Relaxed crystal structures

AgSi2As3 (Imm2), relaxed in r2SCAN:
{"group": "Imm2", "cell": {"a": 11.842, "b": 3.873, "c": 5.821}, "sites": [["Ag", "2a", 0, 0, 0], ["Si", "4c", 0.3343, 0, -0.0012], ["As", "2b", 0, 0.5, 0.2903], ["As", "4c", 0.3238, 0.5, 0.2452]]}

AgSi2As3 (Cc), relaxed in r2SCAN:
{"group": "Cc", "cell": {"a": 6.859, "b": 12.052, "c": 6.784, "beta": 107.82}, "sites": [["Ag", "4a", 0, 0.0788, 0], ["Si", "4a", 0.0168, 0.4145, -0.012], ["Si", "4a", -0.0112, 0.7431, -0.0158], ["As", "4a", 0.3891, 0.0764, 0.1157], ["As", "4a", 0.3684, 0.399, 0.108], ["As", "4a", 0.3635, 0.7594, 0.1076]]}

AgGaSi2As4 (I-4), relaxed in r2SCAN:
{"group": "I-4", "cell": {"a": 5.688, "c": 11.037}, "sites": [["Ag", "2a", 0, 0, 0], ["Si", "2b", 0, 0, 0.5], ["Ga", "2c", 0, 0.5, 0.25], ["Si", "2d", 0, 0.5, 0.75], ["As", "8g", 0.27, 0.2538, 0.1252]]}

NaLi3Ag2Sb2 (P-4m2), relaxed in r2SCAN:
{"group": "P-4m2", "cell": {"a": 4.759, "c": 6.735}, "sites": [["Na", "1a", 0, 0, 0], ["Li", "1c", 0.5, 0.5, 0.5], ["Sb", "1b", 0.5, 0.5, 0], ["Sb", "1d", 0, 0, 0.5], ["Ag", "2g", 0, 0.5, 0.2622], ["Li", "2g", 0, 0.5, 0.7442]]}

NaLi3Ag2BiSb (P-4m2), relaxed in r2SCAN:
{"group": "P-4m2", "cell": {"a": 4.815, "c": 6.82}, "sites": [["Na", "1a", 0, 0, 0], ["Li", "1c", 0.5, 0.5, 0.5], ["Bi", "1b", 0.5, 0.5, 0], ["Sb", "1d", 0, 0, 0.5], ["Ag", "2g", 0, 0.5, 0.2716], ["Li", "2g", 0, 0.5, 0.7391]]}

Li8Ag4BiSb3 (P-43m), relaxed in r2SCAN:
{"group": "P-43m", "cell": {"a": 6.658}, "sites": [["Bi", "1a", 0, 0, 0], ["Sb", "3c", 0, 0.5, 0.5], ["Li", "1b", 0.5, 0.5, 0.5], ["Li", "3d", 0.5, 0, 0], ["Ag", "4e", 0.2554, 0.2554, 0.2554], ["Li", "4e", 0.7474, 0.7474, 0.7474]]}

Na3Li9Ag6BiSb5 (P-4m2), relaxed in r2SCAN:
{"group": "P-4m2", "cell": {"a": 4.777, "c": 20.295}, "sites": [["Na", "1a", 0, 0, 0], ["Na", "2e", 0, 0, 0.3348], ["Bi", "1b", 0.5, 0.5, 0], ["Sb", "2e", 0, 0, 0.1695], ["Sb", "2f", 0.5, 0.5, 0.3349], ["Sb", "1d", 0, 0, 0.5], ["Li", "2f", 0.5, 0.5, 0.171], ["Li", "1c", 0.5, 0.5, 0.5], ["Ag", "2g", 0, 0.5, 0.0922], ["Ag", "2g", 0, 0.5, 0.4215], ["Ag", "2g", 0, 0.5, 0.7517], ["Li", "2g", 0, 0.5, 0.2505], ["Li", "2g", 0, 0.5, 0.5807], ["Li", "2g", 0, 0.5, 0.9113]]}

NaLi11Ag6BiSb5 (P-4m2), relaxed in r2SCAN:
{"group": "P-4m2", "cell": {"a": 4.735, "c": 19.958}, "sites": [["Na", "1a", 0, 0, 0], ["Li", "2e", 0, 0, 0.3371], ["Bi", "1b", 0.5, 0.5, 0], ["Sb", "2e", 0, 0, 0.1745], ["Sb", "2f", 0.5, 0.5, 0.3374], ["Sb", "1d", 0, 0, 0.5], ["Li", "2f", 0.5, 0.5, 0.1755], ["Li", "1c", 0.5, 0.5, 0.5], ["Ag", "2g", 0, 0.5, 0.0951], ["Ag", "2g", 0, 0.5, 0.4187], ["Ag", "2g", 0, 0.5, 0.7435], ["Li", "2g", 0, 0.5, 0.2561], ["Li", "2g", 0, 0.5, 0.5813], ["Li", "2g", 0, 0.5, 0.9087]]}

NaLi11Ag6BiSb5 (Pmm2), relaxed in r2SCAN:
{"group": "Pmm2", "cell": {"a": 4.705, "b": 4.708, "c": 20.287}, "sites": [["Bi", "1d", 0.5, 0.5, 0.0009], ["Li", "1a", 0, 0, -0.0054], ["Ag", "1b", 0, 0.5, 0.0983], ["Na", "1c", 0.5, 0, 0.0942], ["Sb", "1a", 0, 0, 0.1861], ["Li", "1d", 0.5, 0.5, 0.1907], ["Ag", "1c", 0.5, 0, 0.2676], ["Li", "1b", 0, 0.5, 0.2676], ["Sb", "1d", 0.5, 0.5, 0.3485], ["Li", "1a", 0, 0, 0.3481], ["Ag", "1b", 0, 0.5, 0.4291], ["Li", "1c", 0.5, 0, 0.4291], ["Sb", "1a", 0, 0, 0.5099], ["Li", "1d", 0.5, 0.5, 0.5098], ["Ag", "1c", 0.5, 0, 0.5906], ["Li", "1b", 0, 0.5, 0.5906], ["Sb", "1d", 0.5, 0.5, 0.6714], ["Li", "1a", 0, 0, 0.6714], ["Ag", "1b", 0, 0.5, 0.752], ["Li", "1c", 0.5, 0, 0.752], ["Sb", "1a", 0, 0, 0.8331], ["Li", "1d", 0.5, 0.5, 0.832], ["Ag", "1c", 0.5, 0, 0.913], ["Li", "1b", 0, 0.5, 0.9141]]}
